Relaxed structures: Fm-3m CaF2(111) on I4/mcm CsN3(100)

4 cells of CaF2(111) on 1 of CsN3(100), with [1-21] along [010]; the film is strained by +3.9% and −2.3% in the plane and −0.5% along its normal. The learned potential PET-MAD placed the film on the substrate, for up to three pairs of terminations. DFT then relaxed up to 6 Å on each side of the interface, with the rest of the substrate held and the rest of the film rigid, and the same atoms of each slab alone.

The interface (24 Ca, 12 Cs, 48 F and 36 N atoms), relaxed in r2SCAN+rVV10:
120
Lattice="6.4965 0 0 0 7.9768 0 0 0 50.4" pbc="T T F"
N 5.589 3.95 6.882
N 0.905 7.937 6.857
Cs 3.238 1.973 7.485
Cs 3.262 5.966 7.485
N 0.013 3.966 7.601
N 6.492 7.958 7.591
N 5.571 0.003 8.334
N 0.946 3.984 8.328
N 4.046 3.973 9.894
N 2.45 7.955 9.895
Cs 0 1.989 10.737
N 3.229 3.981 10.739
Cs 6.493 5.977 10.734
N 3.268 7.966 10.739
N 4.085 0 11.584
N 2.411 3.988 11.584
N 0.837 0 13.158
N 5.659 3.988 13.158
N 0 0 13.995
Cs 3.248 1.994 13.995
N 0 3.988 13.995
Cs 3.248 5.983 13.995
N 5.659 0 14.832
N 0.837 3.988 14.832
N 2.411 0 16.406
N 4.085 3.988 16.406
N 3.248 0 17.244
Cs 0 1.994 17.244
N 3.248 3.988 17.244
Cs 0 5.983 17.244
N 4.085 0 18.081
N 2.411 3.988 18.081
N 0.837 0 19.655
N 5.659 3.988 19.655
Cs 3.248 1.991 20.513
N 6.493 3.985 20.486
Cs 3.245 5.981 20.513
N 6.494 7.973 20.48
N 0.831 3.981 21.319
N 5.654 7.969 21.307
N 2.344 7.975 22.914
N 4.097 3.987 22.992
Cs 0.013 1.974 23.698
Cs 0.021 5.987 23.699
N 3.248 7.969 23.681
N 3.202 3.98 23.758
N 4.143 7.962 24.437
N 2.297 3.973 24.505
F 6.26 3.973 26.21
F 6.483 7.961 26.234
F 3.083 1.949 26.496
F 3.082 5.996 26.496
Ca 2.011 3.972 27.035
Ca 5.221 1.97 27.196
Ca 5.221 5.973 27.195
Ca 2.07 7.961 27.157
F 0.882 1.999 27.908
F 4.219 3.972 27.926
F 0.882 5.946 27.907
F 4.29 7.96 27.952
F 1.963 3.972 29.437
F 1.98 7.961 29.444
F 5.192 1.984 29.499
F 5.192 5.96 29.499
Ca 0.89 1.992 30.23
Ca 4.122 3.972 30.244
Ca 0.89 5.952 30.229
Ca 4.143 7.96 30.266
F 3.054 1.976 31.023
F 6.317 3.972 31.016
F 3.054 5.968 31.023
F 6.329 7.96 31.01
F 0.828 1.978 32.574
F 4.076 3.972 32.574
F 0.828 5.966 32.574
F 4.076 7.96 32.574
Ca 3.013 1.978 33.352
Ca 6.261 3.972 33.352
Ca 3.013 5.966 33.352
Ca 6.261 7.96 33.352
F 5.197 1.976 34.129
F 1.949 3.97 34.129
F 5.197 5.964 34.129
F 1.949 7.959 34.129
F 2.993 1.978 35.691
F 6.241 3.972 35.691
F 2.993 5.966 35.691
F 6.241 7.96 35.691
Ca 5.178 1.978 36.469
Ca 1.93 3.972 36.469
Ca 5.178 5.966 36.469
Ca 1.93 7.96 36.469
F 0.866 1.976 37.246
F 4.115 3.97 37.246
F 0.866 5.964 37.246
F 4.115 7.959 37.246
F 5.121 1.975 38.811
F 1.873 3.969 38.811
F 5.121 5.963 38.811
F 1.873 7.957 38.811
Ca 0.799 1.976 39.592
Ca 4.048 3.97 39.592
Ca 0.799 5.964 39.592
Ca 4.048 7.958 39.592
F 2.979 1.973 40.368
F 6.227 3.967 40.368
F 2.979 5.961 40.368
F 6.227 7.956 40.368
F 0.748 1.976 41.909
F 3.996 3.97 41.909
F 0.748 5.964 41.909
F 3.996 7.958 41.909
Ca 2.927 1.973 42.69
Ca 6.175 3.967 42.69
Ca 2.927 5.961 42.69
Ca 6.175 7.956 42.69
F 5.085 1.976 43.492
F 1.837 3.97 43.492
F 5.085 5.964 43.492
F 1.837 7.958 43.492

The strained slab of Fm-3m CaF2(111) alone (24 Ca and 48 F atoms), relaxed in r2SCAN+rVV10:
72
Lattice="6.4965 0 0 0 7.9768 0 0 0 30.24" pbc="T T F"
F 3.124 1.977 6.565
F 6.373 3.971 6.566
F 3.124 5.966 6.568
F 6.372 7.96 6.567
Ca 5.281 1.977 7.351
Ca 2.033 3.971 7.351
Ca 5.282 5.966 7.351
Ca 2.033 7.959 7.352
F 0.966 1.978 8.13
F 4.216 3.971 8.13
F 0.967 5.965 8.13
F 4.214 7.96 8.13
F 5.227 1.977 9.668
F 1.979 3.971 9.667
F 5.227 5.965 9.667
F 1.979 7.959 9.668
Ca 0.907 1.976 10.449
Ca 4.155 3.97 10.449
Ca 0.907 5.964 10.449
Ca 4.155 7.958 10.449
F 3.084 1.976 11.223
F 6.333 3.971 11.222
F 3.084 5.965 11.222
F 6.332 7.959 11.222
F 0.844 1.976 12.783
F 4.092 3.97 12.783
F 0.844 5.964 12.783
F 4.092 7.958 12.783
Ca 3.029 1.976 13.561
Ca 6.277 3.97 13.561
Ca 3.029 5.964 13.561
Ca 6.277 7.958 13.561
F 5.213 1.974 14.338
F 1.965 3.968 14.338
F 5.213 5.963 14.338
F 1.965 7.957 14.338
F 3.009 1.976 15.9
F 6.257 3.97 15.9
F 3.009 5.964 15.9
F 6.257 7.958 15.9
Ca 5.194 1.976 16.678
Ca 1.946 3.97 16.678
Ca 5.194 5.964 16.678
Ca 1.946 7.958 16.678
F 0.882 1.974 17.455
F 4.131 3.968 17.455
F 0.882 5.963 17.455
F 4.131 7.957 17.455
F 5.137 1.973 19.02
F 1.889 3.967 19.02
F 5.137 5.961 19.02
F 1.889 7.955 19.02
Ca 0.816 1.974 19.801
Ca 4.064 3.968 19.801
Ca 0.816 5.962 19.801
Ca 4.064 7.957 19.801
F 2.995 1.971 20.577
F 6.243 3.965 20.577
F 2.995 5.96 20.577
F 6.243 7.954 20.577
F 0.764 1.974 22.118
F 4.012 3.968 22.118
F 0.764 5.962 22.118
F 4.012 7.956 22.118
Ca 2.943 1.971 22.899
Ca 6.191 3.965 22.899
Ca 2.943 5.959 22.899
Ca 6.191 7.954 22.899
F 5.102 1.974 23.701
F 1.853 3.968 23.701
F 5.102 5.962 23.701
F 1.853 7.956 23.701
